Relaxed structures: C2/c VS4(010) on C2/m Zn2V2O7(110)

1 cell of VS4(010) on 3 of Zn2V2O7(110), with [001] along [1-12]; the film is strained by +1.2% and −2.7% in the plane and +1.1% along its normal. The learned potential PET-MAD placed the film on the substrate, for up to three pairs of terminations. DFT then relaxed up to 6 Å on each side of the interface, with the rest of the substrate held and the rest of the film rigid, and the same atoms of each slab alone.

The interface (84 O, 80 S, 44 V and 24 Zn atoms), relaxed in r2SCAN+rVV10:
232
Lattice="4.1871 5.263 0 -10.7157 5.263 0 0 0 60.48" pbc="T T F"
O -0.397 2.389 7.332
O -6.145 7.652 7.332
O -1.177 7.651 7.332
O -8.013 5.341 7.464
O -3.045 5.341 7.464
O 1.923 5.341 7.464
Zn -3.969 3.667 7.972
Zn 0.999 3.667 7.972
Zn -4.749 8.93 7.972
V -1.498 1.421 8.186
V -7.246 6.684 8.186
V -2.279 6.684 8.186
O -2.657 2.457 8.94
O -8.405 7.72 8.94
O -3.438 7.72 8.94
O -0.551 0.749 9.502
O -6.299 6.012 9.502
O -1.331 6.012 9.502
O -4.587 3.949 9.826
O 0.381 3.949 9.826
O -5.367 9.212 9.826
V -5.516 5.05 10.712
V -0.548 5.051 10.712
V -6.296 10.313 10.712
Zn -3.144 2.77 10.968
Zn 1.823 2.77 10.968
Zn -3.925 8.033 10.968
O -6.872 4.314 11.545
O -1.905 4.314 11.545
O 3.063 4.314 11.545
O -9.562 6.228 11.514
O -4.594 6.228 11.514
O 0.373 6.228 11.514
O -4.392 3.762 12.373
O 0.576 3.763 12.373
O -5.172 9.025 12.373
O -1.654 1.865 12.512
O -7.402 7.128 12.512
O -2.434 7.128 12.512
Zn -8.09 5.306 12.919
Zn -3.122 5.306 12.919
Zn 1.846 5.306 12.919
V -5.703 3.072 13.279
V -0.735 3.072 13.279
V -6.483 8.335 13.279
O -6.622 4.16 14.208
O -1.654 4.16 14.208
O -7.402 9.423 14.208
O 0.142 2.174 14.494
O -5.606 7.437 14.494
O -0.638 7.437 14.494
O -8.777 5.451 14.781
O -3.81 5.451 14.781
O 1.158 5.451 14.781
V -9.696 6.539 15.709
V -4.728 6.539 15.709
V 0.239 6.539 15.709
Zn -7.309 4.305 16.069
Zn -2.341 4.305 16.069
Zn 2.626 4.305 16.069
O -3.029 2.483 16.477
O 1.939 2.483 16.477
O -3.81 7.746 16.477
O -0.305 0.594 16.633
O -6.053 5.856 16.633
O -1.086 5.856 16.633
O -8.565 5.299 17.387
O -3.597 5.299 17.387
O 1.37 5.299 17.387
O -5.841 3.409 17.543
O -0.873 3.409 17.543
O -6.622 8.672 17.543
Zn -1.561 1.587 17.95
Zn -7.309 6.85 17.95
Zn -2.341 6.85 17.95
V -4.922 4.617 18.31
V 0.045 4.617 18.31
V -5.703 9.88 18.31
O -0.093 0.442 19.239
O -5.841 5.705 19.239
O -0.873 5.705 19.239
O -4.045 3.719 19.526
O 0.923 3.719 19.526
O -4.825 8.982 19.526
O -2.249 1.733 19.812
O -7.997 6.996 19.812
O -3.029 6.996 19.812
V -3.167 2.821 20.741
V 1.801 2.82 20.741
V -3.948 8.084 20.741
Zn -0.78 0.587 21.101
Zn -6.529 5.85 21.101
Zn -1.561 5.85 21.101
O -7.158 3.986 21.544
O -2.199 4.006 21.481
O 2.751 4.011 21.518
O 0.5 2.117 21.637
O -5.257 7.416 21.659
O -0.28 7.394 21.655
O -1.973 1.528 22.498
O -4.778 4.811 22.522
O 0.033 4.848 22.524
O -10.001 4.975 22.527
O -2.662 6.668 22.547
O -7.785 6.831 22.452
Zn -5.771 3.121 22.865
Zn -6.538 8.416 22.855
Zn -0.876 3.159 22.991
V -9.186 6.217 23.324
V 1.06 5.846 23.419
V -3.549 5.482 23.46
O 0.487 2.053 24.183
O -2.398 4.257 24.195
O 2.051 4.746 24.382
O 0.203 6.783 24.473
O -8.381 5.35 24.59
O -4.249 6.282 24.711
O -6.132 3.413 24.774
O -6.518 8.336 24.86
V -7.242 4.447 25.635
V 3.025 4.094 25.677
V -2.318 4.274 26.036
Zn -5.323 7.197 26.035
Zn -0.846 7.433 26
Zn 0.364 1.979 26.172
O -1.025 3.287 26.434
O 3.792 5.395 26.451
O -6.43 5.601 26.523
O -1.986 5.899 26.469
O 2.008 3.108 26.596
O -3.774 3.588 26.57
O -4.001 8.696 26.557
S 0.358 5.705 28.383
S -5.388 7.724 28.537
S -1.959 8.23 29.224
S 3.675 5.495 29.342
S 2.071 2.786 29.426
S -3.095 5.334 29.361
S -3.165 1.866 29.663
S -6.028 6.406 29.931
V 1.437 4.891 30.339
V -1.032 6.106 30.282
V -3.93 7.489 30.354
V -6.419 8.71 30.407
S -0.617 3.868 30.914
S -8.54 4.497 30.891
S -5.843 2.938 31.224
S -0.716 0.376 31.35
S -3.235 5.465 31.374
S -8.456 8.027 31.441
S 0.04 5.277 32.219
S -4.966 8.413 32.28
S -2.156 2.67 33.703
S -7.074 5.715 33.701
S 1.332 3.018 34.56
S -10.559 5.357 34.562
S -3.799 5.523 34.649
S -5.425 2.848 34.66
S 1.448 6.487 35.005
S -6.487 7.157 35.006
V -0.7 2.27 35.559
V -8.529 6.109 35.561
V -3.17 3.479 35.659
V -6.056 4.9 35.655
S -1.124 4.529 36.205
S -3.913 9.116 36.202
S -0.074 0.222 36.564
S 1.559 2.893 36.562
S -4.026 5.652 36.649
S -5.202 2.727 36.661
S -1.714 3.095 37.515
S -7.509 5.289 37.509
S 0.377 5.715 38.974
S -5.42 7.933 38.975
S -6.119 3.018 39.832
S -3.107 5.357 39.834
S 2.027 2.848 39.932
S 3.653 5.523 39.922
S -3.222 1.894 40.278
S -6.003 6.487 40.278
V -1.077 6.109 40.833
V -3.964 7.533 40.831
V 1.395 4.9 40.927
V -6.435 8.742 40.931
S -0.649 3.853 41.474
S -8.576 4.529 41.477
S -5.892 2.893 41.834
S -3.338 5.485 41.836
S -0.761 0.389 41.922
S -8.466 7.99 41.934
S -0.057 5.289 42.782
S -4.978 8.358 42.787
S -2.156 2.67 44.247
S -7.074 5.715 44.246
S 1.332 3.018 45.105
S -10.559 5.357 45.106
S -5.425 2.848 45.204
S -3.799 5.523 45.194
S 1.448 6.487 45.55
S -6.487 7.157 45.55
V -0.7 2.27 46.103
V -8.529 6.109 46.106
V -3.17 3.479 46.203
V -6.056 4.9 46.199
S -1.124 4.529 46.749
S -3.913 9.116 46.747
S -0.074 0.222 47.108
S 1.559 2.893 47.106
S -5.202 2.727 47.206
S -4.026 5.652 47.194
S -1.714 3.095 48.06
S -7.509 5.289 48.054
S 0.339 5.744 49.43
S -5.384 7.903 49.433
S -6.13 3.012 50.3
S -3.103 5.377 50.302
S -0.54 0.292 50.374
S 2.031 2.838 50.376
S -3.215 1.887 50.754
S -6.017 6.501 50.763
V -1.078 6.11 51.314
V -3.967 7.545 51.316
V 1.391 4.898 51.367
V -6.437 8.755 51.368
S -0.669 3.85 51.945
S -8.561 4.542 51.944
S -5.897 2.91 52.307
S -3.329 5.482 52.311
S -0.779 0.391 52.379
S -8.452 7.998 52.383
S -0.006 5.25 53.252
S -5.034 8.411 53.256

The strained slab of C2/c VS4(010) alone (80 S and 20 V atoms), relaxed in r2SCAN+rVV10:
100
Lattice="4.1871 5.263 0 -10.7157 5.263 0 0 0 38.4" pbc="T T F"
S 0.296 5.788 6.794
S -5.358 7.901 6.793
S -0.56 0.304 7.73
S 2.028 2.859 7.727
S -6.134 3.034 7.682
S -3.114 5.39 7.677
S -3.218 1.914 8.109
S -6.032 6.511 8.104
V 1.377 4.926 8.722
V -1.084 6.137 8.69
V -3.978 7.548 8.69
V -6.439 8.76 8.721
S -0.672 3.881 9.279
S -8.578 4.54 9.282
S -0.772 0.398 9.736
S -5.913 2.939 9.688
S -3.336 5.483 9.683
S -8.478 8.023 9.732
S -0.022 5.264 10.614
S -5.042 8.417 10.613
S -2.165 2.685 12.022
S -7.084 5.731 12.02
S 1.323 3.033 12.879
S -10.568 5.372 12.881
S -5.434 2.863 12.979
S -3.808 5.538 12.968
S 1.439 6.502 13.324
S -6.496 7.172 13.324
V -0.709 2.286 13.877
V -8.538 6.125 13.88
V -3.18 3.494 13.977
V -6.066 4.915 13.973
S -1.134 4.544 14.523
S -3.923 9.131 14.521
S -0.083 0.237 14.883
S 1.55 2.909 14.88
S -5.211 2.742 14.98
S -4.035 5.667 14.968
S -1.723 3.111 15.834
S -7.518 5.305 15.828
S 0.368 5.731 17.293
S -5.429 7.948 17.294
S -0.544 0.276 18.241
S -6.129 3.033 18.151
S -3.116 5.372 18.153
S 2.018 2.863 18.251
S -3.232 1.909 18.597
S -6.013 6.502 18.596
V -3.973 7.549 19.15
V 1.386 4.915 19.246
V -1.086 6.125 19.152
V -6.444 8.757 19.25
S -0.658 3.868 19.793
S -8.585 4.545 19.796
S -0.771 0.404 20.241
S -5.901 2.909 20.153
S -3.347 5.5 20.155
S -8.476 8.005 20.253
S -0.066 5.305 21.1
S -4.988 8.374 21.106
S -2.165 2.685 22.566
S -7.084 5.731 22.565
S 1.323 3.033 23.424
S -10.568 5.372 23.425
S -5.434 2.863 23.523
S -3.808 5.538 23.513
S 1.439 6.502 23.869
S -6.496 7.172 23.869
V -0.709 2.286 24.422
V -8.538 6.125 24.424
V -3.18 3.494 24.522
V -6.066 4.915 24.518
S -1.134 4.544 25.068
S -3.923 9.131 25.066
S -0.083 0.237 25.427
S 1.55 2.909 25.425
S -5.211 2.742 25.525
S -4.035 5.667 25.513
S -1.723 3.111 26.379
S -7.518 5.305 26.373
S 0.33 5.759 27.749
S -5.393 7.919 27.752
S -6.139 3.028 28.619
S -3.113 5.392 28.621
S -0.55 0.307 28.693
S 2.022 2.853 28.695
S -3.224 1.902 29.073
S -6.026 6.516 29.081
V -1.088 6.125 29.633
V -3.976 7.56 29.635
V 1.382 4.913 29.685
V -6.446 8.77 29.687
S -0.678 3.865 30.264
S -8.57 4.557 30.262
S -5.906 2.926 30.626
S -3.338 5.498 30.63
S -0.788 0.406 30.698
S -8.461 8.014 30.702
S -0.015 5.265 31.571
S -5.043 8.427 31.575
